Relaxed structures from a DFT study of these cases:
- N in place of one W atom in the top plane of the W(110) surface
- N in place of one W atom 2.2 Å below the W(110) surface
- N in place of one W atom 4.4 Å below the W(110) surface

They can include metastable forms, forms that only their symmetry keeps from distorting, and reference structures, such as a clean host or a free molecule. Many lattices were held, and may come from another functional. Learned potentials proposed many of the starting structures, and made any amorphous part.

A slab (1 N and 47 W atoms), relaxed in rev-vdW-DF2 with the first 16 atoms held:
48
Lattice="7.7703 0 0 -2.5901 7.3259 0 0 0 24.7" pbc="T T F"
W 0 0 5.5
W 2.59 0.916 5.5
W 5.18 1.831 5.5
W 0 2.747 5.5
W 2.59 3.663 5.5
W 5.18 4.579 5.5
W 0 5.494 5.5
W 2.59 6.41 5.5
W 3.885 0 7.743
W 6.475 0.916 7.743
W 1.295 1.831 7.743
W 3.885 2.747 7.743
W -1.295 3.663 7.743
W 1.295 4.579 7.743
W 3.885 5.494 7.743
W -1.295 6.41 7.743
W 7.769 0.001 9.99
W 2.587 0.915 9.985
W 5.18 1.832 9.989
W -0.003 2.748 9.992
W 2.591 3.663 9.987
W 5.18 4.582 9.985
W -0.001 5.495 9.993
W 2.589 6.413 9.992
W 6.482 0.911 12.246
W 1.296 1.837 12.218
W 3.889 2.745 12.215
W -1.292 3.661 12.228
W 1.284 4.587 12.233
W 3.88 5.491 12.218
W -1.301 6.414 12.23
W 1.298 7.324 12.228
W 2.618 3.643 14.444
W 7.76 0.008 14.496
W 2.566 0.902 14.461
W 5.188 1.827 14.489
W 0.012 2.762 14.5
W 5.185 4.606 14.461
W -0.024 5.512 14.503
W 2.581 6.394 14.5
W 6.415 0.959 16.601
W 1.296 1.807 16.612
W 3.932 2.715 16.637
W -1.239 3.827 16.578
W 3.908 5.503 16.612
W 1.159 7.218 16.578
W 1.516 4.422 16.663
N -0.143 5.595 16.846

A slab (1 N and 47 W atoms), relaxed in rev-vdW-DF2 with the first 16 atoms held:
48
Lattice="7.7703 0 0 -2.5901 7.3259 0 0 0 24.7" pbc="T T F"
W 0 0 5.5
W 2.59 0.916 5.5
W 5.18 1.831 5.5
W 0 2.747 5.5
W 2.59 3.663 5.5
W 5.18 4.579 5.5
W 0 5.494 5.5
W 2.59 6.41 5.5
W 3.885 0 7.743
W 6.475 0.916 7.743
W 1.295 1.831 7.743
W 3.885 2.747 7.743
W -1.295 3.663 7.743
W 1.295 4.579 7.743
W 3.885 5.494 7.743
W -1.295 6.41 7.743
W 0.001 0.002 9.994
W 2.588 0.913 9.98
W 5.179 1.83 9.989
W 0 2.748 9.993
W 2.589 3.662 9.989
W 5.182 4.582 9.982
W 0.001 5.496 9.994
W 2.591 6.41 9.993
W 3.887 0.002 12.229
W 6.485 0.913 12.231
W 1.297 1.833 12.229
W 3.885 2.747 12.218
W -1.293 3.661 12.22
W 1.29 4.587 12.231
W 3.883 5.496 12.22
W -1.296 6.408 12.235
W 2.574 0.893 14.487
W 5.188 1.845 14.472
W 0.016 2.741 14.456
W 2.6 3.675 14.472
W 5.196 4.601 14.468
W -0.006 5.484 14.512
W 2.579 6.423 14.456
W 5.173 7.317 14.512
W 6.428 0.962 16.601
W 1.258 1.858 16.593
W 1.354 4.549 16.601
W 1.333 7.3 16.593
W 3.857 2.707 16.677
W 6.462 3.683 16.671
W 3.909 5.489 16.671
N 4.93 4.225 17.755

A slab (1 N and 47 W atoms), relaxed in rev-vdW-DF2 with the first 16 atoms held:
48
Lattice="7.7703 0 0 -2.5901 7.3259 0 0 0 24.7" pbc="T T F"
W 0 0 5.5
W 2.59 0.916 5.5
W 5.18 1.831 5.5
W 0 2.747 5.5
W 2.59 3.663 5.5
W 5.18 4.579 5.5
W 0 5.494 5.5
W 2.59 6.41 5.5
W 3.885 0 7.743
W 6.475 0.916 7.743
W 1.295 1.831 7.743
W 3.885 2.747 7.743
W -1.295 3.663 7.743
W 1.295 4.579 7.743
W 3.885 5.494 7.743
W -1.295 6.41 7.743
W 0.003 0.005 9.984
W 2.59 0.916 9.988
W 5.181 1.829 9.981
W -0.004 2.751 9.995
W 2.587 3.663 9.981
W 5.181 4.58 9.989
W 0.004 5.499 9.984
W 2.595 6.408 9.995
W 3.882 0.008 12.218
W 6.472 0.919 12.22
W 1.303 1.831 12.218
W 3.895 2.762 12.205
W 6.461 3.667 12.225
W 1.299 4.577 12.22
W 3.894 5.483 12.225
W -1.308 6.392 12.236
W 0.012 2.743 14.425
W 2.582 6.42 14.426
W 2.584 0.907 14.467
W 5.156 1.908 14.482
W 2.67 3.666 14.483
W -0.018 5.47 14.453
W 5.163 7.301 14.453
N 4.566 3.711 15.473
W 6.401 3.655 16.454
W 3.902 5.422 16.454
W 6.431 0.906 16.626
W 1.224 1.821 16.62
W 1.3 4.533 16.626
W -1.314 6.384 16.592
W 1.309 7.256 16.621
W 3.72 2.514 16.917

A slab (1 N and 47 W atoms), relaxed in rev-vdW-DF2 with the first 16 atoms held:
48
Lattice="7.7703 0 0 -2.5901 7.3259 0 0 0 24.7" pbc="T T F"
W 0 0 5.5
W 2.59 0.916 5.5
W 5.18 1.831 5.5
W 0 2.747 5.5
W 2.59 3.663 5.5
W 5.18 4.579 5.5
W 0 5.494 5.5
W 2.59 6.41 5.5
W 3.885 0 7.743
W 6.475 0.916 7.743
W 1.295 1.831 7.743
W 3.885 2.747 7.743
W -1.295 3.663 7.743
W 1.295 4.579 7.743
W 3.885 5.494 7.743
W -1.295 6.41 7.743
W 0 0.002 9.978
W 2.601 0.908 9.979
W 5.191 1.834 9.996
W -0.006 2.751 9.993
W 2.588 3.662 9.978
W 5.183 4.577 9.992
W 0.001 5.483 9.996
W 2.598 6.404 9.992
W 6.48 0.916 12.216
W 1.308 1.822 12.192
W 3.867 2.757 12.202
W 1.296 4.574 12.216
W 3.892 5.489 12.227
W -1.31 6.423 12.202
W 1.299 7.323 12.226
W 6.428 3.696 12.328
W 0.203 2.604 14.446
N 6.267 3.809 14.426
W 2.635 0.884 14.455
W 5.191 1.914 14.457
W 2.645 3.671 14.464
W -0.075 5.457 14.457
W 2.609 6.396 14.452
W 5.19 7.27 14.464
W 6.359 3.745 16.424
W 6.458 0.935 16.599
W 3.834 2.782 16.624
W 1.271 4.588 16.599
W 3.839 5.527 16.609
W -1.346 6.446 16.624
W 1.299 7.323 16.601
W 1.3 1.828 16.665

A slab (1 N and 47 W atoms), relaxed in rev-vdW-DF2 with the first 16 atoms held:
48
Lattice="7.7703 0 0 -2.5901 7.3259 0 0 0 24.7" pbc="T T F"
W 0 0 5.5
W 2.59 0.916 5.5
W 5.18 1.831 5.5
W 0 2.747 5.5
W 2.59 3.663 5.5
W 5.18 4.579 5.5
W 0 5.494 5.5
W 2.59 6.41 5.5
W 3.885 0 7.743
W 6.475 0.916 7.743
W 1.295 1.831 7.743
W 3.885 2.747 7.743
W -1.295 3.663 7.743
W 1.295 4.579 7.743
W 3.885 5.494 7.743
W -1.295 6.41 7.743
W 2.575 0.923 9.97
W 5.187 1.826 9.999
W 0.003 2.746 9.985
W 2.612 3.648 9.951
W 5.168 4.59 9.97
W 2.592 6.407 9.986
W -2.586 7.323 9.996
W -0.022 5.509 10.071
W 6.481 0.91 12.2
W 1.302 1.779 12.204
W 3.929 2.716 12.203
W -1.263 3.792 12.208
W 1.495 4.436 12.186
W 3.937 5.504 12.204
N -0.192 5.629 12.199
W 1.183 7.251 12.208
W 7.768 0 14.418
W 5.184 1.827 14.424
W 0.007 2.75 14.428
W -0.035 5.518 14.354
W 2.588 6.4 14.428
W 2.571 0.93 14.455
W 2.609 3.648 14.472
W 5.159 4.59 14.455
W 6.508 0.89 16.578
W 1.295 1.83 16.616
W 3.905 2.731 16.606
W -1.271 3.663 16.583
W 1.282 4.585 16.585
W 3.885 5.492 16.616
W -1.288 6.403 16.579
W 1.301 7.3 16.583

A slab (1 N and 47 W atoms), relaxed in rev-vdW-DF2 with the first 16 atoms held:
48
Lattice="7.7703 0 0 -2.5901 7.3259 0 0 0 24.7" pbc="T T F"
W 0 0 5.5
W 2.59 0.916 5.5
W 5.18 1.831 5.5
W 0 2.747 5.5
W 2.59 3.663 5.5
W 5.18 4.579 5.5
W 0 5.494 5.5
W 2.59 6.41 5.5
W 3.885 0 7.743
W 6.475 0.916 7.743
W 1.295 1.831 7.743
W 3.885 2.747 7.743
W -1.295 3.663 7.743
W 1.295 4.579 7.743
W 3.885 5.494 7.743
W -1.295 6.41 7.743
W 7.768 0.001 9.991
W 2.572 0.89 10.004
W 5.175 1.84 9.984
W -0.003 2.753 9.987
W 2.6 3.66 9.984
W 5.193 4.596 9.959
W 0.002 5.492 9.991
W 2.597 6.41 9.987
W 6.455 0.939 12.185
W 1.269 1.804 12.203
W 3.875 2.732 12.208
W -1.323 3.763 12.213
W 1.324 4.567 12.185
W 3.989 5.501 12.213
W 1.278 7.292 12.203
N -1.868 5.6 13.154
W -0.096 5.492 14.335
W 5.21 7.235 14.335
W 2.575 0.894 14.425
W -0.043 2.702 14.45
W 2.562 6.355 14.45
W 5.165 1.755 14.464
W 2.523 3.623 14.464
W 5.06 4.408 14.627
W 6.444 0.84 16.608
W 1.232 1.752 16.596
W 1.234 4.523 16.608
W -1.337 6.35 16.578
W 1.242 7.24 16.596
W 3.811 2.641 16.67
W 6.444 3.571 16.66
W 3.81 5.434 16.66
